Relaxed crystal structures

Cs2LiCrI6 (P-3m1), relaxed in r2SCAN+rVV10:
{"group": "P-3m1", "cell": {"a": 8.029, "c": 6.837}, "sites": [["Cs", "2d", "1/3", "2/3", 0.2547], ["Li", "1a", 0, 0, 0], ["Cr", "1b", 0, 0, 0.5], ["I", "6i", 0.1623, 0.8377, 0.7321]]}

LiCrTe2 (P-3m1), relaxed in r2SCAN+rVV10:
{"group": "P-3m1", "cell": {"a": 4.019, "c": 6.597}, "sites": [["Li", "1b", 0, 0, 0.5], ["Cr", "1a", 0, 0, 0], ["Te", "2d", "1/3", "2/3", 0.2263]]}

Li2NiO2 (P-3m1), relaxed in r2SCAN+rVV10:
{"group": "P-3m1", "cell": {"a": 3.081, "c": 4.98}, "sites": [["Ni", "1a", 0, 0, 0], ["O", "2d", "1/3", "2/3", 0.2341], ["Li", "2d", "1/3", "2/3", 0.6429]]}

Li2MnO2 (P-3m1), relaxed in r2SCAN+rVV10:
{"group": "P-3m1", "cell": {"a": 3.147, "c": 5.247}, "sites": [["Mn", "1a", 0, 0, 0], ["O", "2d", "1/3", "2/3", 0.2478], ["Li", "2d", "1/3", "2/3", 0.6302]]}

LiCrS2 (P-3m1), relaxed in r2SCAN+rVV10:
{"group": "P-3m1", "cell": {"a": 3.455, "c": 5.994}, "sites": [["Li", "1b", 0, 0, 0.5], ["Cr", "1a", 0, 0, 0], ["S", "2d", "1/3", "2/3", 0.2261]]}

Li3Mn2Cr3S8 (P-3m1), relaxed in r2SCAN+rVV10:
{"group": "P-3m1", "cell": {"a": 7.019, "c": 5.923}, "sites": [["Li", "3f", 0.5, 0, 0.5], ["Cr", "3e", 0.5, 0, 0], ["Mn", "1a", 0, 0, 0], ["Mn", "1b", 0, 0, 0.5], ["S", "6i", 0.1704, 0.8296, 0.2388], ["S", "2d", "1/3", "2/3", 0.7836]]}

Li3Mn2Cr3Se8 (P-3m1), relaxed in r2SCAN+rVV10:
{"group": "P-3m1", "cell": {"a": 7.41, "c": 6.164}, "sites": [["Li", "3f", 0.5, 0, 0.5], ["Cr", "3e", 0.5, 0, 0], ["Mn", "1a", 0, 0, 0], ["Mn", "1b", 0, 0, 0.5], ["Se", "6i", 0.1701, 0.8299, 0.2409], ["Se", "2d", "1/3", "2/3", 0.7818]]}

Li3Ni2Cr3S8 (P-3m1), relaxed in r2SCAN+rVV10:
{"group": "P-3m1", "cell": {"a": 6.941, "c": 5.747}, "sites": [["Li", "3f", 0.5, 0, 0.5], ["Cr", "3e", 0.5, 0, 0], ["Ni", "1a", 0, 0, 0], ["Ni", "1b", 0, 0, 0.5], ["S", "6i", 0.1646, 0.8354, 0.2378], ["S", "2d", "1/3", "2/3", 0.7775]]}

Li3Cr3V2S8 (P-3m1), relaxed in r2SCAN+rVV10:
{"group": "P-3m1", "cell": {"a": 6.955, "c": 5.854}, "sites": [["Li", "3f", 0.5, 0, 0.5], ["Cr", "3e", 0.5, 0, 0], ["V", "1a", 0, 0, 0], ["V", "1b", 0, 0, 0.5], ["S", "6i", 0.1685, 0.8315, 0.2404], ["S", "2d", "1/3", "2/3", 0.7801]]}

VS (P63/mmc), relaxed in r2SCAN+rVV10:
{"group": "P6_3/mmc", "cell": {"a": 3.498, "c": 5.837}, "sites": [["V", "2a", 0, 0, 0], ["S", "2c", "1/3", "2/3", 0.25]]}

Li2Cr3V2S8 (P-3m1), relaxed in r2SCAN+rVV10:
{"group": "P-3m1", "cell": {"a": 6.969, "c": 5.981}, "sites": [["Li", "2d", "1/3", "2/3", 0.4249], ["Cr", "3e", 0.5, 0, 0], ["V", "1a", 0, 0, 0], ["V", "1b", 0, 0, 0.5], ["S", "6i", 0.1641, 0.8359, 0.2353], ["S", "2d", "1/3", "2/3", 0.8015]]}
